Relaxed crystal structures

FeWO4 (P2/c), relaxed in PBE:
{"group": "P2/c", "cell": {"a": 5.472, "b": 5.518, "c": 5.569, "beta": 116.58}, "sites": [["Fe", "2f", 0.5, 0.6272, 0.25], ["W", "2e", 0, 0.149, 0.25], ["O", "4g", 0.191, 0.1147, 0.6499], ["O", "4g", 0.2804, 0.3654, 0.324]]}

FeVO4 (F-43m), relaxed in PBE:
{"group": "F-43m", "cell": {"a": 8.233}, "sites": [["Fe", "4a", 0, 0, 0], ["V", "4c", 0.25, 0.25, 0.25], ["O", "16e", 0.1295, 0.1295, 0.1295]]}

FeMoO4 (F-43m), relaxed in PBE:
{"group": "F-43m", "cell": {"a": 8.523}, "sites": [["Fe", "4a", 0, 0, 0], ["Mo", "4c", 0.25, 0.25, 0.25], ["O", "16e", 0.1289, 0.1289, 0.1289]]}

FeVMoO7 (P2/m), relaxed in PBE:
{"group": "P2/m", "cell": {"a": 8.066, "b": 10.181, "c": 8.191, "beta": 96.94}, "sites": [["Fe", "2i", 0, 0.2377, 0], ["V", "2m", 0.285, 0, 0.918], ["Mo", "2n", 0.0977, 0.5, 0.3022], ["O", "4o", 0.1841, 0.1419, 0.9824], ["O", "4o", 0.0369, 0.3576, 0.1838], ["O", "2m", 0.2674, 0, 0.7216], ["O", "2n", 0.308, 0.5, 0.3454], ["O", "1d", 0.5, 0, 0], ["O", "1f", 0, 0.5, 0.5]]}

Fe2MoO6 (I4/mmm), relaxed in PBE:
{"group": "I4/mmm", "cell": {"a": 10.232, "c": 10.167}, "sites": [["Fe", "8i", 0.2391, 0, 0], ["Mo", "4d", 0, 0.5, 0.25], ["O", "8h", 0.1446, 0.1446, 0], ["O", "16n", 0, 0.3589, 0.1482]]}

FeAlMoO6 (Immm), relaxed in PBE:
{"group": "Immm", "cell": {"a": 10.21, "b": 10.038, "c": 9.956}, "sites": [["Fe", "4e", 0.2344, 0, 0], ["Al", "4g", 0, 0.2394, 0], ["Mo", "4j", 0.5, 0, 0.255], ["O", "8n", 0.1458, 0.153, 0], ["O", "8l", 0, 0.3553, 0.1408], ["O", "8m", 0.3598, 0, 0.152]]}

Fe2WO6 (I41/amd), relaxed in PBE:
{"group": "I4_1/amd", "origin": 1, "cell": {"a": 4.934, "c": 26.724}, "sites": [["W", "4a", 0, 0, 0], ["Fe", "8e", 0, 0, 0.3509], ["O", "8c", 0, 0.25, 0.125], ["O", "16h", 0, 0.229, 0.2932]]}

Fe2WO6 (I41/amd), relaxed in PBE:
{"group": "I4_1/amd", "origin": 1, "cell": {"a": 5.955, "c": 25.602}, "sites": [["W", "4a", 0, 0, 0], ["Fe", "8e", 0, 0, 0.338], ["O", "8d", 0, 0.25, 0.625], ["O", "16h", 0, 0.2556, 0.2904]]}

YFeO3 (P63/mmc), relaxed in PBE:
{"group": "P6_3/mmc", "cell": {"a": 3.574, "c": 11.492}, "sites": [["Y", "2a", 0, 0, 0], ["Fe", "2c", "1/3", "2/3", 0.25], ["O", "2b", 0, 0, 0.25], ["O", "4f", "1/3", "2/3", 0.085]]}
